Monoclinic LuBiO4 from first principles

This crystal was built from YBiO4 (P2/c; itself a constructed crystal) by replacing Y by Lu.

r2SCAN: meta-GGA DFT (our DFT code), gave the structure
HSE06: hybrid DFT (our DFT code), at the r2SCAN geometry
PBEsol: plane-wave DFT (our DFT code), relaxed for itself
PET-OMat-S+D3(BJ): machine-learned potential, relaxed for itself

Computing times, on virtual CPUs of a shared Intel Xeon server
Method | k-points | One run
r2SCAN (our DFT code) | 5×5×5 | 80 s on 1 CPU
PBEsol (our DFT code) | 5×5×5 | 70 s on 1 CPU
r2SCAN+rVV10 (our DFT code) | 5×5×5 | 52 s on 1 CPU
r2SCAN0 (VASP) | 3×3×3 | not given
HSE06 (our DFT code) | 3×3×3 | 82 s on 1 CPU
PET-OMat-S+D3(BJ) | n/a | under 1 s on 1 CPU
One run is the wall time to compute the 12-atom cell from scratch, at fixed geometry with those k-points, plus any analysis of its bands, orbitals and charges, which differs between methods. Semilocal runs correct the energies, forces and stresses of HSE06 (our DFT code) for a coarse k-mesh, and a single run's time leaves them out.

Spin-orbit coupling is left out of the properties listed below, though the crystal holds Bi. The HSE06 k-mesh is coarse, which can put its gap about 0.1 eV off.

Property | Method and value
Band gap (eV) | r2SCAN gives 0.98, HSE06 gives 2.03, PBEsol gives 0.49
Formation energy (eV/atom) | r2SCAN gives −2.184, PBEsol gives −2.059
Volume per atom (Å³) | r2SCAN gives 12.63, PBEsol gives 12.51, PET-OMat-S+D3(BJ) gives 12.67
Bulk modulus (GPa) | PBEsol gives 143, PET-OMat-S+D3(BJ) gives 132
Harmonic-mean electron mass (m_e) | r2SCAN gives 0.293, HSE06 gives 0.337, PBEsol gives 0.225
Harmonic-mean hole mass (m_e) | HSE06 gives 1.97

In r2SCAN the gap is nearly direct; the valence edge is mainly O p. r2SCAN0 typically makes a semiconductor's gap 0.7 eV too wide. The hybrid r2SCAN0 in the program VASP disagrees on the band gap, giving 3.05 eV.

At 0 K, PBEsol finds it unstable, with imaginary vibration at the zone centre (down to 35i cm⁻¹), though PBEsol in the program VASP finds no imaginary vibration at the zone centre.

Monoclinic, P2/c (No. 13), with a = 5.183 Å, b = 5.414 Å, c = 5.404 Å, β = 92.2°
O 4g (0.243, 0.050, 0.057), 4g (0.246, 0.454, 0.465)
Lu 2e (0, 0.242, 3/4)
Bi 2f (1/2, 0.267, 1/4)

Lu has 8 O at 2.29 to 2.36 Å; Bi has 4 O at 2.04 to 2.06 Å.